Relaxed structures: Fm-3m NiSi2(111) on Cmcm CrB(111)

8 cells of NiSi2(111) on 6 of CrB(111), with [1-21] along [3-1-2]; the film is strained by +0.4% and −1.2% in the plane and +0.4% along its normal. The learned potential PET-MAD placed the film on the substrate, for up to three pairs of terminations. DFT then relaxed up to 6 Å on each side of the interface, with the rest of the substrate held and the rest of the film rigid, and the same atoms of each slab alone.

The strained slab of Fm-3m NiSi2(111) alone (32 Ni and 64 Si atoms), relaxed in r2SCAN+rVV10:
96
Lattice="-5.1316 4.0279 0 -9.2265 -12.0838 0 0 0 24" pbc="T T F"
Si -7.983 -9.106 6.655
Si -11.702 -8.603 6.655
Si -5.676 -6.085 6.655
Si -9.395 -5.582 6.655
Si -3.37 -3.064 6.655
Si -7.089 -2.561 6.655
Si -1.063 -0.043 6.655
Si -4.782 0.46 6.655
Ni -9.695 -7.755 7.375
Ni -13.414 -7.251 7.375
Ni -7.388 -4.734 7.375
Ni -11.107 -4.23 7.375
Ni -5.082 -1.713 7.375
Ni -8.801 -1.209 7.375
Ni -2.775 1.308 7.375
Ni -6.494 1.811 7.375
Si -9.992 -9.927 8.079
Si -7.686 -6.906 8.079
Si -11.405 -6.402 8.079
Si -5.379 -3.885 8.079
Si -9.098 -3.381 8.079
Si -3.072 -0.864 8.079
Si -6.792 -0.36 8.079
Si -4.485 2.66 8.079
Si -9.692 -7.755 9.653
Si -13.411 -7.252 9.653
Si -7.386 -4.735 9.653
Si -11.105 -4.231 9.653
Si -5.079 -1.714 9.653
Si -8.798 -1.21 9.653
Si -2.772 1.307 9.653
Si -6.491 1.811 9.653
Ni -9.989 -9.929 10.443
Ni -7.682 -6.908 10.443
Ni -11.401 -6.405 10.443
Ni -5.376 -3.887 10.443
Ni -9.095 -3.384 10.443
Ni -3.069 -0.866 10.443
Ni -6.788 -0.363 10.443
Ni -4.482 2.658 10.443
Si -7.979 -9.08 11.221
Si -11.698 -8.576 11.221
Si -5.673 -6.059 11.221
Si -9.392 -5.555 11.221
Si -3.366 -3.038 11.221
Si -7.085 -2.534 11.221
Si -1.059 -0.017 11.221
Si -4.779 0.487 11.221
Si -9.989 -9.924 12.775
Si -7.682 -6.903 12.775
Si -11.401 -6.4 12.775
Si -5.375 -3.882 12.775
Si -9.095 -3.379 12.775
Si -3.069 -0.861 12.775
Si -6.788 -0.358 12.775
Si -4.481 2.663 12.775
Ni -7.98 -9.074 13.533
Ni -11.699 -8.57 13.533
Ni -5.674 -6.053 13.533
Ni -9.393 -5.549 13.533
Ni -3.367 -3.032 13.533
Ni -7.086 -2.528 13.533
Ni -1.06 -0.011 13.533
Ni -4.779 0.493 13.533
Si -9.688 -7.721 14.337
Si -13.407 -7.218 14.337
Si -7.382 -4.7 14.337
Si -11.101 -4.197 14.337
Si -5.075 -1.679 14.337
Si -8.794 -1.176 14.337
Si -2.768 1.342 14.337
Si -6.487 1.845 14.337
Si -7.983 -9.075 15.898
Si -11.702 -8.572 15.898
Si -5.676 -6.054 15.898
Si -9.395 -5.551 15.898
Si -3.369 -3.033 15.898
Si -7.088 -2.53 15.898
Si -1.063 -0.012 15.898
Si -4.782 0.491 15.898
Ni -9.693 -7.72 16.626
Ni -13.412 -7.216 16.626
Ni -7.386 -4.699 16.626
Ni -11.105 -4.195 16.626
Ni -5.08 -1.678 16.626
Ni -8.799 -1.174 16.626
Ni -2.773 1.343 16.626
Ni -6.492 1.846 16.626
Si -9.989 -9.89 17.394
Si -7.683 -6.869 17.394
Si -11.402 -6.365 17.394
Si -5.376 -3.848 17.394
Si -9.095 -3.344 17.394
Si -3.069 -0.827 17.394
Si -6.789 -0.323 17.394
Si -4.482 2.698 17.394
